Relaxed point defects in Cs2Sn2ICl5 (Amm2)

Each is one defect in a periodic cell, named by the atoms that it adds and removes. Nearby atoms may have rearranged, and its site needn't be the most stable one. Unless it was free, the lattice is the bulk crystal's, which may come from another functional.

S in place of one I atom (Cl25Cs10I4SSn10, charge -1), relaxed in r2SCAN+rVV10:
50
Lattice="0 11.7347 0 5.5489 0 11.1325 11.0978 5.8673 -5.5662" pbc="T T T"
Cl 8.315 5.87 -3.202
Cl 11.109 8.379 -2.956
Sn 8.34 8.599 -2.988
Sn 8.337 14.874 -2.98
Cl 11.1 15.072 -2.989
I 8.472 11.73 -2.835
Cl 2.715 3.557 -0.503
Cl 2.73 8.207 -0.504
Cs 5.542 5.87 -0.387
Cl 8.262 8.348 -0.359
Cl 8.289 15.147 -0.37
Cs 11.098 5.873 -0.147
Cs 5.755 11.696 0.017
Cs 11.368 11.693 0.117
Cl 2.704 11.73 1.969
Cl 8.609 11.737 2.14
Sn 2.762 2.696 2.473
Sn 13.868 8.405 2.543
Cl 11.05 8.747 2.544
Sn 2.76 9.029 2.481
Sn 13.863 15.018 2.541
Cl 5.536 2.391 2.617
Sn 8.307 8.968 2.6
Cl 5.529 9.315 2.63
Cl 13.819 11.859 2.58
Sn 8.305 14.492 2.593
Cl 11.058 14.728 2.581
S 13.891 5.893 2.666
I 2.827 5.861 2.8
I 8.023 5.872 3.087
Cs 11.253 11.735 4.976
Cl 2.755 2.415 5.052
Cl 2.73 9.344 5.052
Cl 8.411 9.484 5.135
Cl 8.392 13.99 5.132
Cl 13.875 8.759 5.191
Cl 13.908 14.736 5.182
Cs 11.343 5.85 5.319
Cs 16.39 5.857 5.363
Cs 5.509 11.726 5.523
Cs 5.235 5.819 5.814
Cl 8.182 5.884 7.695
Cl 5.585 2.973 8.08
Sn 8.342 3.112 8.08
Cl 11.12 3.341 8.126
Cl 11.124 8.405 8.122
Sn 8.349 8.632 8.068
Cl 5.581 8.766 8.067
I 8.479 11.739 8.559
Cs 5.407 5.896 10.516

S in place of one I atom (Cl25Cs10I4SSn10, charge +1), loosely relaxed in r2SCAN+rVV10:
50
Lattice="0 11.7347 0 5.5489 0 11.1325 11.0978 5.8673 -5.5662" pbc="T T T"
Cl 8.344 5.847 -3.017
Cl 11.073 8.446 -3.007
Sn 8.371 8.587 -2.953
I 8.353 11.725 -3.032
Sn 8.263 14.834 -3.038
Cl 11.165 14.88 -3.012
Cl 2.731 3.418 -0.477
Cl 8.28 14.868 -0.485
Cs 5.563 5.809 -0.379
Cl 8.239 8.557 -0.359
Cs 11.09 5.802 -0.318
Cl 2.854 8.58 -0.203
Cs 5.691 11.537 0.014
Cs 11.197 11.912 -0.029
S 13.829 5.667 2.282
Cl 2.733 11.619 2.313
Cl 8.496 11.716 2.302
Cl 11.315 14.712 2.42
Cl 5.646 2.51 2.476
Sn 2.756 2.695 2.542
Sn 13.844 14.944 2.48
Sn 13.873 8.198 2.576
Sn 2.767 8.922 2.554
Cl 11.253 9.03 2.578
Cl 13.855 12.41 2.552
Sn 8.267 14.481 2.57
I 2.786 5.773 2.669
Sn 8.37 8.95 2.653
Cl 5.64 9.146 2.721
I 8.142 5.836 2.847
Cl 13.828 14.87 5.007
Cl 2.768 2.639 5.101
Cs 11.109 11.785 5.099
Cl 8.327 14.169 5.101
Cl 13.897 8.361 5.156
Cl 8.434 9.207 5.282
Cs 5.54 11.713 5.328
Cs 11.235 5.833 5.377
Cs 16.512 17.488 5.427
Cl 2.79 8.811 5.463
Cs 5.368 6.084 5.652
Cl 8.176 5.968 7.921
Cl 11.112 3.315 8.037
Cl 5.483 3.226 8.106
Sn 8.259 3.18 8.106
Cl 10.948 8.426 8.082
Cl 5.278 8.892 8.057
Sn 8.382 8.725 8.184
I 8.492 11.823 8.394
Cs 5.591 5.925 10.692

S in place of one I atom (Cl25Cs10I4SSn10, atomic moments summing to 0.8 μB), relaxed in r2SCAN+rVV10:
50
Lattice="0 11.7347 0 5.5489 0 11.1325 11.0978 5.8673 -5.5662" pbc="T T T"
I 8.329 11.698 -3.065
Cl 8.36 5.834 -3.002
Cl 11.078 8.381 -2.996
Sn 8.343 8.583 -2.975
Sn 8.29 14.823 -2.992
Cl 11.139 14.89 -3.002
Cl 2.732 3.485 -0.495
Cs 5.568 5.82 -0.412
Cl 2.849 8.452 -0.393
Cl 8.188 8.566 -0.361
Cl 8.298 14.869 -0.399
Cs 11.203 5.79 -0.255
Cs 5.714 11.494 0.019
Cs 11.297 11.98 0.05
Cl 2.727 11.643 2.32
Cl 8.541 11.715 2.25
Cl 5.541 2.438 2.485
Sn 2.761 2.665 2.519
S 13.875 5.888 2.46
Cl 11.093 14.676 2.545
Sn 13.869 8.349 2.569
Sn 2.771 8.915 2.555
Sn 8.358 8.95 2.616
Cl 11.156 8.895 2.563
Cl 13.858 12.143 2.592
Sn 8.283 14.476 2.582
Sn 13.854 14.946 2.595
I 2.802 5.779 2.672
Cl 5.596 9.152 2.715
I 8.107 5.851 2.887
Cs 11.127 11.815 5.025
Cl 2.776 2.564 5.097
Cl 8.287 14.095 5.124
Cl 13.902 8.536 5.187
Cl 2.744 8.948 5.214
Cl 8.397 9.318 5.188
Cl 13.875 14.842 5.207
Cs 11.344 5.871 5.315
Cs 5.47 11.713 5.41
Cs 16.425 17.513 5.368
Cs 5.301 6.126 5.695
Cl 8.148 5.986 7.831
Cl 11.137 3.337 8.031
Cl 5.557 3.123 8.054
Sn 8.279 3.169 8.09
Cl 11.072 8.386 8.067
Sn 8.366 8.706 8.12
Cl 5.505 8.849 8.119
I 8.484 11.833 8.438
Cs 5.543 5.976 10.58
